Relaxed crystal structures

InCrF6 (R-3), relaxed in r2SCAN+U:
{"group": "R-3", "cell": {"a": 5.101, "c": 13.918}, "sites": [["In", "3a", 0, 0, 0], ["Cr", "3b", 0, 0, 0.5], ["F", "18f", 0.0172, 0.3747, 0.2466]]}

MnCrF6 (P-1), relaxed in r2SCAN+U:
{"group": "P-1", "cell": {"a": 5.296, "b": 5.393, "c": 5.237, "alpha": 56.37, "beta": 55.88, "gamma": 54.6}, "sites": [["Mn", "1a", 0, 0, 0], ["Cr", "1h", 0.5, 0.5, 0.5], ["F", "2i", 0.7521, 0.1222, 0.3737], ["F", "2i", 0.3784, 0.7538, 0.1157], ["F", "2i", 0.1288, 0.3938, 0.7376]]}

Cr2OF5 (C2), relaxed in r2SCAN+U:
{"group": "C2", "cell": {"a": 8.364, "b": 4.935, "c": 5.235, "beta": 123.45}, "sites": [["Cr", "4c", 0.2375, 0, 0.2379], ["O", "2a", 0, 0.1298, 0], ["F", "2b", 0, 0.3723, 0.5], ["F", "4c", 0.1829, 0.6792, 0.999], ["F", "4c", 0.1836, 0.8111, 0.499]]}

LiCr2F6 (C2/c), relaxed in r2SCAN+U:
{"group": "C2/c", "cell": {"a": 5.02, "b": 8.648, "c": 9.21, "beta": 93.29}, "sites": [["Cr", "4a", 0, 0, 0], ["Cr", "4e", 0, 0.3181, 0.25], ["Li", "4e", 0, 0.656, 0.25], ["F", "8f", -0.1654, 0.1579, 0.1305], ["F", "8f", 0.3357, -0.018, 0.1327], ["F", "8f", -0.1937, -0.1865, 0.1394]]}

Mn2CrF6 (C2/m), relaxed in r2SCAN+U:
{"group": "C2/m", "cell": {"a": 5.632, "b": 9.126, "c": 4.489, "beta": 93.78}, "sites": [["Cr", "2a", 0, 0, 0], ["Mn", "4h", 0, 0.3323, 0.5], ["F", "4i", 0.6494, 0, 0.2621], ["F", "8j", 0.1554, 0.1619, 0.2537]]}

MnCrF5 (C2/c), relaxed in r2SCAN+U:
{"group": "C2/c", "cell": {"a": 8.627, "b": 6.29, "c": 7.382, "beta": 115.38}, "sites": [["Cr", "4a", 0, 0, 0], ["Mn", "4e", 0, 0.5366, 0.25], ["F", "4e", 0, 0.9095, 0.25], ["F", "8f", 1.0195, 0.7011, 0.9674], ["F", "8f", 0.7594, -0.0342, 0.8719]]}
